Relaxed structures: CaSi on In2AsP(001)

The contact is strained to fit the semiconductor's face, in one or more orientations, and the learned potential PET-MAD chose the terminations. DFT then relaxed each cell, with the semiconductor's middle held.

A periodic cell with two interfaces (As20Ca27In36P20Si18), relaxed in r2SCAN:
121
Lattice="4.2473 4.2479 0 -8.4947 8.4958 0 -3.8548 3.7408 43.7788" pbc="T T T"
As -2.124 4.248 1.5
As 2.124 4.248 1.5
As -6.371 8.496 1.5
As -2.124 8.496 1.5
In -2.124 2.124 3.049
In -6.371 6.372 3.049
In -2.124 6.372 3.049
In -6.371 10.62 3.049
P 0 2.124 4.501
P -4.247 6.372 4.501
P 0 6.372 4.501
P -4.247 10.62 4.501
In -4.247 4.248 5.954
In 0 4.248 5.954
In -8.495 8.496 5.954
In -4.247 8.496 5.954
As -2.124 4.248 7.501
As 2.124 4.248 7.501
As -6.371 8.496 7.501
As -2.124 8.496 7.501
In -2.269 6.313 9.03
In -6.24 6.419 9.01
In 2.018 6.351 9.043
In -6.25 10.671 9.143
P -0.161 1.975 10.512
P -0.051 6.57 10.552
P -4.014 10.713 10.648
P -4.262 6.417 10.709
Ca -2.139 8.459 11.299
In -0.43 4.285 11.639
Ca -6.367 8.671 11.822
In -3.237 4.221 12.458
In -5.387 13.686 12.826
As -7.013 11.671 13.099
In -3.835 10.091 13.29
As -1.191 9.263 14.093
As -7.838 8.245 14.418
As -2.505 2.471 14.509
Ca -0.297 4.479 15.101
Ca -3.375 7.315 15.069
Ca -6.048 10.303 15.403
Ca -3.911 3.899 16.426
Ca -6.629 6.678 16.463
Ca -9.493 9.571 16.501
Si -1.757 5.99 17.497
Si -4.556 8.832 17.591
Si -7.417 11.673 17.68
Si -4.1 6.462 18.198
Si -1.273 3.666 18.285
Si -6.918 9.304 18.308
Ca 0.822 5.747 19.398
Ca -2.007 8.556 19.388
Ca -4.835 11.398 19.418
Ca -2.548 5.201 20.554
Ca -5.368 8.023 20.574
Ca -8.212 10.874 20.593
Si -0.437 7.303 21.735
Si -3.266 10.142 21.741
Si -6.1 12.976 21.767
Si -2.814 7.755 22.342
Si 0.034 4.935 22.379
Si -5.645 10.613 22.384
Ca -2.087 2.795 23.529
Ca -4.941 5.633 23.488
Ca -7.784 8.485 23.547
Ca -1.199 6.468 24.71
Ca -4.081 9.354 24.667
Ca -6.92 12.2 24.782
Si -3.32 4.394 25.844
Si -6.237 7.201 25.842
Si -8.991 10.069 25.91
Si -1.499 9.067 26.335
Si 1.391 6.286 26.462
Si -4.329 11.941 26.543
Ca -3.669 6.9 27.462
Ca -6.437 9.756 27.659
Ca -1.077 4.023 28.367
Ca -0.332 7.592 28.534
Ca -2.427 10.647 28.95
Ca -5.809 13.255 28.864
P -4.447 8.74 29.348
P -3.616 5.422 29.993
P -7.941 10.627 29.996
P 0.46 5.728 30.295
In -8.026 8.274 31.328
Ca -5.539 10.173 31.357
In -3.741 7.457 31.471
In 0.491 7.804 31.723
In -8.13 12.347 31.907
As -5.943 7.974 33.156
As -1.737 7.979 33.163
As -5.853 12.291 33.301
As -10.252 12.229 33.386
In -1.738 5.925 34.821
In -5.964 10.102 34.828
In -1.755 10.097 34.779
In -5.979 14.36 34.884
P -3.855 5.865 36.278
P -8.102 10.113 36.278
P -3.855 10.113 36.278
P -8.102 14.361 36.278
In -3.855 7.989 37.731
In 0.392 7.989 37.731
In -8.102 12.237 37.731
In -3.855 12.237 37.731
As -5.979 7.989 39.278
As -1.731 7.989 39.278
As -10.226 12.237 39.278
As -5.979 12.237 39.278
In -1.731 5.865 40.826
In -5.979 10.113 40.826
In -1.731 10.113 40.826
In -5.979 14.361 40.826
P -3.855 5.865 42.279
P -8.102 10.113 42.279
P -3.855 10.113 42.279
P -8.102 14.361 42.279
In -3.855 3.741 43.732
In -8.102 7.989 43.732
In -3.855 7.989 43.732
In -8.102 12.237 43.732

A periodic cell with two interfaces (As31Ca42In54P29Si30), relaxed in r2SCAN:
186
Lattice="8.4947 4.2479 0 -8.4947 8.4958 0 -5.121 2.2738 44.2565" pbc="T T T"
As -2.124 4.248 1.5
As 2.124 4.248 1.5
As 6.371 4.248 1.5
As -6.371 8.496 1.5
As -2.124 8.496 1.5
As 2.124 8.496 1.5
In -2.124 2.124 3.048
In 2.124 2.124 3.048
In -6.371 6.372 3.048
In -2.124 6.372 3.048
In 2.124 6.372 3.048
In -2.124 10.62 3.048
P 0 2.124 4.501
P -4.247 6.372 4.501
P 0 6.372 4.501
P 4.247 6.372 4.501
P -4.247 10.62 4.501
P 0 10.62 4.501
In -4.247 4.248 5.954
In 0 4.248 5.954
In 4.247 4.248 5.954
In -8.495 8.496 5.954
In -4.247 8.496 5.954
In 0 8.496 5.954
As -2.124 4.248 7.501
As 2.124 4.248 7.501
As 6.371 4.248 7.501
As -6.371 8.496 7.501
As -2.124 8.496 7.501
As 2.124 8.496 7.501
In -2.052 2.127 9.003
In 2.18 2.121 8.998
In 2.032 6.38 9.006
In -2.131 6.427 9.092
In -2.097 10.587 9.055
In -6.438 6.338 9.166
P 4.203 6.528 10.394
P 0.075 2.066 10.508
P 0.003 6.413 10.55
P -4.248 10.578 10.485
P -4.261 6.355 10.588
P -0.091 10.416 10.704
In 5.175 4.432 11.438
In -3.399 4.261 11.829
In -0.593 4.254 11.803
In -8.851 8.425 12.044
In 0.196 8.298 12.413
Ca -6.229 10.772 12.442
Ca -2.477 10.342 12.66
Ca 2.682 6.269 12.854
In -4.511 7.279 12.977
As -6.713 8.36 13.901
As 0.831 4.195 14.015
As 4.459 4.15 14.142
As -2.191 7.9 14.056
As -4.386 4.254 14.325
As -1.6 12.397 14.545
Ca -1.723 2.854 15.154
Ca 1.675 9.915 15.18
Ca -0.134 6.45 15.407
Ca 2.507 3.029 16.078
Ca -3.369 6.082 16.422
Ca -1.826 9.687 16.428
Ca 3.552 6.678 16.526
Ca -8.252 8.619 16.623
Si 0.932 8.117 17.621
Si -0.86 4.72 17.699
Si -2.41 1.347 17.821
Si -5.795 7.252 17.815
Si -4.072 10.627 18.045
Si -1.143 7.069 18.291
Si 0.599 10.412 18.266
Si -2.876 3.633 18.386
Si 4.037 4.445 18.398
Si -6.151 9.552 18.434
Ca -0.195 2.368 19.534
Ca 1.451 5.7 19.475
Ca -5.335 4.874 19.56
Ca -3.59 8.252 19.658
Ca -1.878 11.685 19.658
Ca -1.775 5.244 20.718
Ca -0.082 8.621 20.723
Ca 5.025 6.088 20.766
Ca -6.856 7.762 20.767
Ca -5.154 11.164 20.83
Si 2.475 7.344 21.95
Si 0.797 3.954 21.952
Si -4.272 6.479 22.038
Si -9.366 9.041 22.009
Si -2.557 9.866 22.069
Si -1.227 2.852 22.596
Si -6.343 5.395 22.602
Si 0.429 6.244 22.568
Si -2.913 12.177 22.614
Si -4.621 8.77 22.659
Ca -3.739 4.098 23.789
Ca 3.022 4.944 23.754
Ca -7.164 10.034 23.839
Ca -2.049 7.475 23.926
Ca -0.349 10.91 23.879
Ca 1.469 7.865 24.99
Ca -10.372 9.566 25.017
Ca -0.23 4.444 25.058
Ca -5.295 6.973 25.079
Ca -3.583 10.395 25.055
Si 4.124 6.509 26.058
Si -7.877 8.298 26.243
Si -6.178 11.652 26.154
Si -0.991 9.152 26.307
Si -2.642 5.695 26.367
Si 2.042 5.484 26.607
Si -4.715 4.528 26.747
Si -1.404 11.448 26.9
Si -2.984 7.994 26.991
Si -8.195 10.569 27.021
Ca -5.621 9.204 27.946
Ca -3.976 12.728 27.997
Ca -7.412 6.067 28.339
Ca -2.395 3.204 28.414
Ca -0.125 7.037 28.359
P -5.454 4.093 28.846
Ca 1.396 4.099 29.13
Ca -2.452 9.93 29.333
Ca -3.63 6.208 29.483
As 3.428 6.257 29.777
P -5.052 10.897 30.007
P -1.072 5.06 30.226
P -5.94 7.568 30.251
Ca -7.874 9.552 30.609
P -0.251 9.039 30.717
In -11.002 9.612 31.234
In -6.245 5.381 31.558
In -0.862 7.002 32.035
In -0.837 11.271 32.231
In 3.285 7.152 32.327
In -4.77 12.099 32.255
Ca -5.017 8.665 32.645
Ca -0.986 3.929 32.766
As -3.091 6.538 33.506
As -7.129 10.805 33.47
As 1.14 6.468 33.742
As -3.081 2.29 33.811
As -7.182 6.619 33.819
As -2.969 10.653 33.766
In -3.035 4.506 35.315
In -2.941 8.521 35.318
In 1.222 8.678 35.272
In -7.266 8.777 35.308
In -7.2 12.81 35.298
In -3.003 12.813 35.292
P -5.121 4.398 36.755
P -0.874 4.398 36.755
P -9.368 8.646 36.755
P -5.121 8.646 36.755
P -0.874 8.646 36.755
P -5.121 12.894 36.755
In -5.121 6.522 38.209
In -0.874 6.522 38.209
In 3.374 6.522 38.209
In -9.368 10.77 38.209
In -5.121 10.77 38.209
In -0.874 10.77 38.209
As -7.245 6.522 39.756
As -2.997 6.522 39.756
As 1.25 6.522 39.756
As -11.492 10.77 39.756
As -7.245 10.77 39.756
As -2.997 10.77 39.756
In -2.997 4.398 41.304
In -7.245 8.646 41.304
In -2.997 8.646 41.304
In 1.25 8.646 41.304
In -7.245 12.894 41.304
In -2.997 12.894 41.304
P -5.121 4.398 42.756
P -0.874 4.398 42.756
P -9.368 8.646 42.756
P -5.121 8.646 42.756
P -0.874 8.646 42.756
P -5.121 12.894 42.756
In -5.121 6.522 44.21
In -0.874 6.522 44.21
In 3.374 6.522 44.21
In -9.368 10.77 44.21
In -5.121 10.77 44.21
In -0.874 10.77 44.21

A periodic cell with two interfaces (As20Ca24In36P20Si16), relaxed in r2SCAN:
116
Lattice="4.2473 4.2479 0 -8.4947 8.4958 0 3.0374 -1.1284 42.2535" pbc="T T T"
As -2.124 4.248 1.5
As 2.124 4.248 1.5
As -6.371 8.496 1.5
As -2.124 8.496 1.5
In 2.124 2.124 3.049
In -2.124 6.372 3.049
In 2.124 6.372 3.049
In -2.124 10.62 3.049
P 0 2.124 4.501
P -4.247 6.372 4.501
P 0 6.372 4.501
P -4.247 10.62 4.501
In 0 4.248 5.954
In 4.247 4.248 5.954
In -4.247 8.496 5.954
In 0 8.496 5.954
As -2.124 4.248 7.501
As 2.124 4.248 7.501
As -6.371 8.496 7.501
As -2.124 8.496 7.501
In 2.103 2.111 9.046
In -2.177 10.621 9.046
In -2.031 6.367 9.069
In 2.022 6.391 9.056
P -0.048 2.17 10.435
P -4.255 6.204 10.377
P 0.009 6.421 10.621
P -4.282 10.582 10.617
In 4.46 4.408 11.845
In -4.093 8.227 11.789
Ca 0.65 4.196 12.198
In 0.115 8.516 12.164
As -6.24 8.356 13.453
In -1.799 5.399 13.58
As -2.235 8.235 13.765
Ca -4.283 10.51 13.911
As 2.729 4.85 14.068
Ca -4.659 6.485 14.981
Ca 0.601 6.119 15.655
Ca 0.801 0.635 15.843
Si 2.224 3.334 15.934
As -2.548 4.669 16.167
Ca -0.404 3.401 17.772
Si 2.567 4.769 17.848
Si -6.006 7.433 17.779
Ca -4.584 10.339 17.837
Si -1.77 6.112 17.945
Ca -0.528 8.943 17.983
Ca 0.734 0.458 19.758
Si 2.044 3.367 19.784
Ca 0.681 6.095 19.793
Ca -3.647 7.517 19.821
Si -2.259 10.441 19.834
Si -2.258 4.747 19.875
Ca 3.841 1.935 21.793
Ca -0.386 3.339 21.808
Si 2.524 4.713 21.781
Si -1.748 6.114 21.826
Si -5.992 7.53 21.788
Ca -0.436 9.003 21.825
Si -2.282 10.421 23.715
Ca 0.669 0.444 23.775
Si 2.015 3.379 23.764
Si -2.244 4.745 23.782
Ca 0.661 6.123 23.773
Ca -3.587 7.547 23.802
Si -5.999 7.501 25.617
Si 2.54 4.789 25.681
Si -1.725 6.091 25.75
Ca -0.441 8.998 25.831
Ca -0.405 3.353 25.881
Ca 3.613 1.838 26.006
P -2.384 10.376 27.302
P 1.898 3.585 27.531
P -2.279 4.792 27.632
Ca 0.755 6.214 27.763
Ca -3.512 7.536 27.771
Ca 4.832 4.463 27.901
P 3.085 0.668 28.934
In -0.875 8.721 29.344
In 2.927 2.775 30.226
In 3.136 6.252 30.19
Ca -1.451 5.455 30.542
In -5.402 7.094 30.461
As 0.914 7.359 31.471
As 0.786 3.247 31.683
As -3.116 7.422 31.75
As 5.086 3.147 31.783
In 0.912 1.068 33.287
In -3.367 5.268 33.287
In 0.942 5.38 33.31
In -3.34 9.488 33.313
P 3.037 0.996 34.753
P -1.21 5.244 34.753
P 3.037 5.244 34.753
P -1.21 9.491 34.753
In -1.21 3.119 36.206
In 3.037 3.119 36.206
In -5.457 7.367 36.206
In -1.21 7.367 36.206
As 0.914 3.119 37.753
As 5.161 3.119 37.753
As -3.334 7.367 37.753
As 0.914 7.367 37.753
In 0.914 0.996 39.301
In -3.334 5.243 39.301
In 0.914 5.244 39.301
In -3.334 9.491 39.301
P 3.037 0.996 40.754
P -1.21 5.244 40.754
P 3.037 5.244 40.754
P -1.21 9.491 40.754
In -1.21 3.119 42.207
In 3.037 3.119 42.207
In -5.457 7.367 42.207
In -1.21 7.367 42.207

A periodic cell with two interfaces (As27Ca32In45P25Si24), relaxed in r2SCAN:
153
Lattice="-8.4947 4.2479 0 -4.2473 -8.4958 0 2.5985 -5.2895 44.2184" pbc="T T T"
As -10.618 -4.248 1.5
As -6.371 -4.248 1.5
As -2.124 -4.248 1.5
As -6.371 0 1.5
As -2.124 0 1.5
In -6.371 -6.372 3.049
In -10.618 -2.124 3.049
In -6.371 -2.124 3.049
In -2.124 -2.124 3.049
In -6.371 2.124 3.049
P -8.495 -6.372 4.501
P -4.247 -6.372 4.501
P -8.495 -2.124 4.501
P -4.247 -2.124 4.501
P -8.495 2.124 4.501
In -4.247 -8.496 5.954
In -8.495 -4.248 5.954
In -4.247 -4.248 5.954
In -8.495 0 5.954
In -4.247 0 5.954
As -10.618 -4.248 7.501
As -6.371 -4.248 7.501
As -2.124 -4.248 7.501
As -6.371 0 7.501
As -2.124 0 7.501
In -2.134 -6.365 9.013
In -6.301 -2.134 9.043
In -6.435 -6.37 9.053
In -2.126 -2.126 9.085
In -6.387 2.125 9.089
P -4.27 -6.123 10.417
P -8.488 -2.409 10.384
P -8.515 -6.451 10.558
P -0.018 -2.122 10.551
P -4.233 -1.986 10.562
In -8.331 -0.318 11.691
In -4.204 -8.081 11.943
In -4.379 -4.062 12.027
In -8.54 -4.428 12.089
In -4.273 0.051 12.223
As -2.094 -4.639 13.329
Ca -0.306 -2.173 13.406
As -6.539 -0.074 13.647
As -6.266 -8.258 13.704
As -10.738 -4.363 13.676
As -6.4 -4.076 13.696
Ca -8.62 -2.294 14.663
Ca -3.419 -6.513 15.489
As -1.21 -4.003 15.632
Ca -5.114 -2.053 15.579
Ca -7.247 -5.846 15.732
Ca -10.702 -6.627 15.855
Ca -1.783 -1.049 16.279
Si -9.686 -3.884 17.154
Si -4.129 0.412 17.239
Si -2.88 -3.592 17.254
Si -4.983 -4.662 17.68
Si -3.444 -8.826 17.779
Si -6.296 -0.333 17.921
Ca -7.356 -3.033 18.847
Ca -0.225 -3.063 18.919
Ca -5.904 -7.273 18.977
Ca -2.476 -6.15 19.011
Ca -9.57 -6.115 19.128
Ca -3.98 -1.847 19.182
Si -3.503 -8.849 20.227
Si -4.916 -4.61 20.164
Si -6.347 -0.337 20.329
Si -5.722 -9.581 20.958
Si -7.118 -5.31 20.986
Si -8.558 -1.085 20.984
Ca -8.115 -7.991 22.107
Ca -9.533 -3.771 22.078
Ca -2.455 -3.779 22.065
Ca -4.724 -6.891 22.259
Ca -6.151 -2.643 22.27
Ca 0.918 -2.639 22.316
Si -5.715 -9.587 23.386
Si -0.073 -5.358 23.415
Si -7.091 -5.302 23.42
Si -2.308 -6.082 24.118
Si -9.311 -6.023 24.145
Si -3.683 -1.814 24.094
Ca -3.276 -8.808 25.233
Ca -4.705 -4.488 25.258
Ca -6.098 -0.231 25.264
Ca -6.965 -7.61 25.434
Ca -1.251 -3.429 25.446
Ca -8.366 -3.36 25.529
Si -3.656 -1.826 26.51
Si -9.369 -6.063 26.587
Si -2.347 -6.129 26.558
Si -3.115 -11.081 27.103
Si -4.621 -6.848 27.117
Si -5.873 -2.468 27.247
Ca -5.426 -9.742 28.525
Ca -3.607 -4.205 28.549
Ca -8.973 -8.3 28.612
Ca -2.25 -8.495 28.657
Ca -7.014 -4.838 29.047
Ca 0.358 -4.968 29.119
P -4.489 -6.908 29.419
P -5.686 -2.347 29.511
P -2.154 -11.203 30.4
As -6.521 -7.648 30.358
P -1.726 -3.318 30.548
P -0.663 -7.387 30.655
Ca -4.268 -3.152 31.727
In -1.589 -9.321 32.049
In -6.262 -5.377 32.019
In -5.806 -9.641 32.063
In -1.543 -5.438 32.069
In -5.967 -0.226 32.114
As -8.029 -9.535 33.626
As -3.732 -9.468 33.647
As -3.806 -5.383 33.588
As 0.533 -5.25 33.703
As -8.148 -5.367 33.836
In -3.772 -11.617 35.234
In -3.772 -3.251 35.239
In -8.005 -3.168 35.245
In -8.024 -7.458 35.317
In -3.778 -7.407 35.263
P -1.649 -11.661 36.717
P -5.896 -7.413 36.717
P -1.649 -7.413 36.717
P -5.896 -3.165 36.717
P -1.649 -3.166 36.717
In -5.896 -9.537 38.171
In -1.649 -9.537 38.171
In -5.896 -5.289 38.171
In -1.649 -5.289 38.171
In -5.896 -1.042 38.171
As -8.02 -9.537 39.718
As -3.773 -9.537 39.718
As -8.02 -5.289 39.718
As -3.773 -5.289 39.718
As 0.475 -5.289 39.718
In -3.773 -11.661 41.266
In -8.02 -7.413 41.266
In -3.773 -7.413 41.266
In 0.475 -7.413 41.266
In -3.773 -3.165 41.266
P -1.649 -11.661 42.718
P -5.896 -7.413 42.718
P -1.649 -7.413 42.718
P -5.896 -3.165 42.718
P -1.649 -3.166 42.718
In -5.896 -9.537 44.172
In -1.649 -9.537 44.172
In -5.896 -5.289 44.172
In -1.649 -5.289 44.172
In -5.896 -1.042 44.172
